Relaxed structures from a DFT study of these cases:
- solid Fe(C5H5)2; molecular crystal, 2 formula units per primitive cell
- gaseous Fe(C5H5)2; 2 formula units per primitive cell

They can include metastable forms, forms that only their symmetry keeps from distorting, and reference structures, such as a clean host or a free molecule. Many lattices were held, and may come from another functional.

The crystal (Fe(C5H5)2), relaxed in rev-vdW-DF2 with the lattice free:
{"group": "P2_1/c", "cell": {"a": 5.713, "b": 7.984, "c": 10.006, "beta": 124.55}, "sites": [["C", "4e", 0.0139, 0.2487, 0.5388], ["C", "4e", 0.0734, 0.5503, 0.3268], ["C", "4e", 0.2042, 0.6745, 0.4525], ["C", "4e", 0.2256, 0.0507, 0.2426], ["C", "4e", 0.2796, 0.1746, 0.1595], ["Fe", "2a", 0, 0, 0], ["H", "4e", 0.017, 0.6533, 0.0477], ["H", "4e", 0.1817, 0.0337, 0.7928], ["H", "4e", 0.3831, 0.5314, 0.8392], ["H", "4e", 0.4304, 0.7021, 0.5311], ["H", "4e", 0.4858, 0.2028, 0.1824]]}

A free molecule (10 C, 1 Fe and 10 H atoms), relaxed in rev-vdW-DF2:
21
pbc="F F F"
H -2.087 -1.819 0.482
H 0.156 -1.969 1.999
H -1.335 -1.339 -2.078
H 2.293 -1.581 0.376
H 1.371 -1.192 -2.144
H 1.335 1.339 2.078
H 2.087 1.819 -0.482
H -1.371 1.192 2.144
H -0.156 1.969 -1.999
H -2.293 1.581 -0.376
C -1.064 -1.733 0.122
C 0.121 -1.811 0.923
C -0.667 -1.479 -1.232
C 1.25 -1.606 0.065
C 0.763 -1.401 -1.266
C 0.667 1.479 1.232
C 1.064 1.733 -0.122
C -0.763 1.401 1.266
C -0.121 1.811 -0.923
C -1.25 1.606 -0.065
Fe 0 0 0
